Relaxed structures: Pnnm Pd2B(101) on I41/amd BaCu2O2(100)

2 cells of Pd2B(101) on 1 of BaCu2O2(100), with [10-1] along [010]; the film is strained by +0.7% and −2.3% in the plane and +1.2% along its normal. The learned potential PET-MAD placed the film on the substrate, for up to three pairs of terminations. DFT then relaxed up to 6 Å on each side of the interface, with the rest of the substrate held and the rest of the film rigid, and the same atoms of each slab alone.

The interface (20 B, 14 Ba, 28 Cu, 28 O and 40 Pd atoms), relaxed in r2SCAN+rVV10:
130
Lattice="5.6927 0 0 0 10.027 0 0 0 44.8" pbc="T T F"
Cu 0.001 0.517 6.651
Ba 2.846 2.363 7.02
O 5.691 2.365 7.032
Ba 0.003 5.028 7.034
Cu 1.424 8.655 7.049
Cu 4.264 8.655 7.053
O 2.842 4.833 7.194
O 5.691 7.541 7.193
O 2.844 9.768 7.23
Cu 2.846 6.012 8.552
Cu 5.692 1.603 8.771
O 2.845 2.545 9.874
Cu 1.413 3.698 9.87
Cu 4.274 3.699 9.87
O 5.691 4.87 9.884
O 2.847 7.3 9.876
Ba 0 7.489 9.919
Ba 2.847 9.96 9.931
O 5.69 0.151 9.952
Cu 0 1.253 11.374
Cu 2.846 6.267 11.374
O 0 2.403 12.797
Ba 2.846 2.507 12.797
Ba 0 5.013 12.797
O 2.846 5.117 12.797
O 0 7.624 12.797
Cu 1.423 8.774 12.797
Cu 4.269 8.774 12.797
O 2.846 9.923 12.797
Cu 0 1.253 14.22
Cu 2.846 6.267 14.22
Ba 2.846 0 15.643
O 0 0.104 15.643
O 2.846 2.61 15.643
Cu 1.423 3.76 15.643
Cu 4.269 3.76 15.643
O 0 4.91 15.643
O 2.846 7.417 15.643
Ba 0 7.52 15.643
Cu 0 1.253 17.067
Cu 2.846 6.267 17.067
O 0 2.403 18.49
Ba 2.846 2.507 18.49
Ba 0 5.013 18.49
O 2.846 5.117 18.49
O 0 7.624 18.49
Cu 1.423 8.774 18.49
Cu 4.269 8.774 18.49
O 2.846 9.923 18.49
Cu 5.688 1.237 19.89
Cu 2.846 6.179 19.983
O 5.685 0.085 21.3
O 2.825 2.578 21.309
Cu 1.403 3.727 21.327
Cu 4.254 3.721 21.336
O 5.675 4.867 21.326
Ba 5.692 7.484 21.293
Ba 2.835 9.967 21.312
O 2.847 7.298 21.431
Cu 5.643 1.279 22.678
Cu 2.84 6.206 22.907
O 0.036 7.722 23.946
O 5.605 2.447 24.058
Ba 2.739 2.506 24.125
O 2.88 9.925 24.065
Ba 5.67 5.178 24.206
Cu 1.462 8.802 24.243
Cu 4.339 8.849 24.228
O 2.839 5.048 24.302
Cu 5.444 1.285 25.53
Pd 0.125 8.726 26.51
Pd 2.978 9.664 26.494
Pd 2.911 4.807 26.565
Pd 0.06 3.641 26.902
B 1.964 7.982 27.121
B 4.827 0.386 27.19
B 2.003 3.052 27.212
B 4.758 5.46 27.234
Pd 0.891 6.296 27.848
Pd 3.804 7.245 27.839
Pd 1.022 1.217 27.865
Pd 3.752 2.13 27.87
Pd 1.829 8.746 29.116
Pd 1.866 3.776 29.184
Pd 4.628 4.779 29.227
Pd 4.679 9.751 29.156
B 0.835 0.47 29.835
B 3.689 2.969 29.834
B 0.816 5.516 29.836
B 3.661 8.003 29.823
Pd 2.665 1.232 30.505
Pd 5.528 2.228 30.486
Pd 2.633 6.29 30.519
Pd 5.505 7.261 30.496
Pd 3.533 3.743 31.798
Pd 0.67 4.739 31.796
Pd 3.533 8.756 31.798
Pd 0.67 9.752 31.796
B 2.532 0.478 32.467
B 5.377 2.982 32.468
B 2.532 5.492 32.467
B 5.377 7.995 32.468
Pd 4.391 1.23 33.139
Pd 1.53 2.227 33.134
Pd 4.391 6.243 33.139
Pd 1.53 7.24 33.134
Pd 5.262 3.74 34.431
Pd 2.417 4.73 34.427
Pd 5.262 8.754 34.431
Pd 2.417 9.743 34.427
B 4.249 0.484 35.109
B 1.4 2.971 35.107
B 4.249 5.498 35.109
B 1.4 7.985 35.107
Pd 0.423 1.197 35.734
Pd 3.267 2.256 35.729
Pd 0.423 6.211 35.734
Pd 3.267 7.27 35.729
Pd 1.3 3.763 37.078
Pd 4.146 4.705 37.079
Pd 1.3 8.777 37.078
Pd 4.146 9.718 37.079
B 0.243 0.462 37.786
B 3.092 2.987 37.781
B 0.243 5.475 37.786
B 3.092 8.001 37.781
Pd 2.132 1.194 38.164
Pd 4.981 2.259 38.166
Pd 2.132 6.207 38.164
Pd 4.981 7.273 38.166

The strained slab of Pnnm Pd2B(101) alone (20 B and 40 Pd atoms), relaxed in r2SCAN+rVV10:
60
Lattice="5.6927 0 0 0 10.027 0 0 0 25.6" pbc="T T F"
Pd 0.106 3.74 7.086
Pd 2.953 4.793 7.085
Pd 0.106 8.753 7.086
Pd 2.953 9.806 7.085
B 4.853 0.51 7.472
B 2.006 3.011 7.473
B 4.853 5.523 7.472
B 2.006 8.024 7.473
Pd 0.959 1.29 8.181
Pd 3.805 2.229 8.182
Pd 0.959 6.303 8.181
Pd 3.805 7.243 8.182
Pd 1.834 3.74 9.518
Pd 4.679 4.793 9.516
Pd 1.834 8.754 9.518
Pd 4.679 9.807 9.516
B 0.85 0.507 10.159
B 3.697 3.013 10.161
B 0.85 5.52 10.159
B 3.697 8.027 10.161
Pd 2.675 1.269 10.84
Pd 5.523 2.252 10.836
Pd 2.675 6.282 10.84
Pd 5.523 7.265 10.836
Pd 3.554 3.771 12.132
Pd 0.692 4.767 12.129
Pd 3.554 8.784 12.132
Pd 0.692 9.781 12.129
B 2.553 0.507 12.8
B 5.399 3.01 12.801
B 2.553 5.521 12.8
B 5.399 8.024 12.801
Pd 4.412 1.258 13.473
Pd 1.551 2.255 13.468
Pd 4.412 6.271 13.473
Pd 1.551 7.269 13.468
Pd 5.284 3.768 14.764
Pd 2.439 4.758 14.76
Pd 5.284 8.782 14.764
Pd 2.439 9.772 14.76
B 4.271 0.513 15.443
B 1.422 3 15.441
B 4.271 5.526 15.443
B 1.422 8.013 15.441
Pd 0.445 1.226 16.067
Pd 3.288 2.285 16.062
Pd 0.445 6.239 16.067
Pd 3.288 7.298 16.062
Pd 1.322 3.792 17.411
Pd 4.167 4.733 17.412
Pd 1.322 8.805 17.411
Pd 4.167 9.747 17.412
B 0.265 0.49 18.12
B 3.114 3.015 18.115
B 0.265 5.504 18.12
B 3.114 8.029 18.115
Pd 2.153 1.222 18.497
Pd 5.002 2.288 18.499
Pd 2.153 6.235 18.497
Pd 5.002 7.301 18.499
